Relaxed crystal structures

Co7Ge (Fm-3m), relaxed in r2SCAN:
{"group": "Fm-3m", "cell": {"a": 7.096}, "sites": [["Ge", "4a", 0, 0, 0], ["Co", "4b", 0.5, 0.5, 0.5], ["Co", "24d", 0, 0.25, 0.25]]}
